Relaxed surfaces of Ba2Ir5Ga2 (R-3m)

Miller indices refer to the conventional cell with roughly a = 5.7 Å, c = 36.9 Å. A slab's termination, or an adsorbate's site, needn't be the most stable one. Unless it was free, the lattice is the bulk crystal's, which may come from another functional.

A (0001) slab (8 Ba, 8 Ga and 20 Ir atoms), relaxed in RPBE:
36
Lattice="5.754 0 0 0 9.9663 0 0 0 28.1915" pbc="T T F"
Ba 2.877 1.52 8.105
Ba 0 6.327 8.377
Ir 0 0.117 8.546
Ir 0 2.187 9.779
Ir 1.595 8.798 9.942
Ir 4.159 8.798 9.942
Ir 1.573 4.115 10.181
Ir 4.181 4.115 10.181
Ir 2.877 6.484 10.261
Ga 0 0.01 11.689
Ba 2.877 1.619 12.119
Ga 0 3.359 12.113
Ga 2.877 8.26 12.13
Ba 0 6.626 12.218
Ga 2.877 4.891 12.266
Ir 1.38 9.21 13.984
Ir 4.374 9.21 13.984
Ir 0 1.661 14.096
Ir 2.877 6.644 14.096
Ir 1.38 4.079 14.207
Ir 4.374 4.079 14.207
Ga 2.877 8.398 15.925
Ba 0 6.662 15.973
Ba 2.877 1.703 16.072
Ga 2.877 5.028 16.062
Ga 0 9.929 16.079
Ga 0 3.312 16.502
Ir 2.877 6.804 17.931
Ir 1.573 9.173 18.011
Ir 4.181 9.173 18.011
Ir 1.595 4.49 18.25
Ir 4.159 4.49 18.25
Ir 0 1.135 18.413
Ir 0 3.205 19.645
Ba 0 6.962 19.815
Ba 2.877 1.802 20.087

A (0001) slab with N added as an adsorbate (8 Ba, 8 Ga, 20 Ir and 1 N atoms), relaxed in RPBE with the first 27 atoms held:
37
Lattice="5.754 0 0 0 9.9663 0 0 0 28.1915" pbc="T T F"
Ba 2.877 1.52 6.855
Ba 0 6.327 7.127
Ir 0 0.117 7.296
Ir 0 2.187 8.529
Ir 1.595 8.798 8.692
Ir 4.159 8.798 8.692
Ir 1.573 4.115 8.931
Ir 4.181 4.115 8.931
Ir 2.877 6.484 9.011
Ga 0 0.01 10.439
Ba 2.877 1.619 10.869
Ga 0 3.359 10.863
Ga 2.877 8.26 10.88
Ga 2.877 4.891 11.016
Ba 0 6.626 10.968
Ir 1.38 9.21 12.734
Ir 4.374 9.21 12.734
Ir 0 1.661 12.846
Ir 2.877 6.644 12.846
Ir 1.38 4.079 12.957
Ir 4.374 4.079 12.957
Ba 0 6.662 14.723
Ga 2.877 8.398 14.675
Ba 2.877 1.703 14.822
Ga 2.877 5.028 14.812
Ga 0 9.929 14.829
Ga 0 3.312 15.252
Ir 2.876 6.735 16.829
Ir 1.451 9.153 16.838
Ir 4.301 9.155 16.836
Ir 1.6 4.453 17.002
Ir 4.155 4.457 17.002
Ir 0.001 1.273 17.063
N 2.878 8.335 17.971
Ir 5.753 3.25 18.462
Ba 5.752 6.816 18.686
Ba 2.877 1.716 18.831

A (0001) slab with N added as an adsorbate (8 Ba, 8 Ga, 20 Ir and 1 N atoms), relaxed in RPBE with the first 27 atoms held:
37
Lattice="5.754 0 0 0 9.9663 0 0 0 28.1915" pbc="T T F"
Ba 2.877 1.52 6.855
Ba 0 6.327 7.127
Ir 0 0.117 7.296
Ir 0 2.187 8.529
Ir 1.595 8.798 8.692
Ir 4.159 8.798 8.692
Ir 1.573 4.115 8.931
Ir 4.181 4.115 8.931
Ir 2.877 6.484 9.011
Ga 0 0.01 10.439
Ba 2.877 1.619 10.869
Ga 0 3.359 10.863
Ga 2.877 8.26 10.88
Ga 2.877 4.891 11.016
Ba 0 6.626 10.968
Ir 1.38 9.21 12.734
Ir 4.374 9.21 12.734
Ir 0 1.661 12.846
Ir 2.877 6.644 12.846
Ir 1.38 4.079 12.957
Ir 4.374 4.079 12.957
Ba 0 6.662 14.723
Ga 2.877 8.398 14.675
Ba 2.877 1.703 14.822
Ga 2.877 5.028 14.812
Ga 0 9.929 14.829
Ga 0 3.312 15.252
Ir 2.888 6.792 16.693
Ir 1.574 9.234 16.749
Ir 4.181 9.23 16.751
Ir 1.592 4.409 16.966
Ir 4.164 4.408 16.968
Ir 5.752 1.302 17.051
Ba 0.014 6.942 18.52
Ir 0.001 3.301 18.581
Ba 2.878 1.719 18.948
N 0.001 3.184 20.3
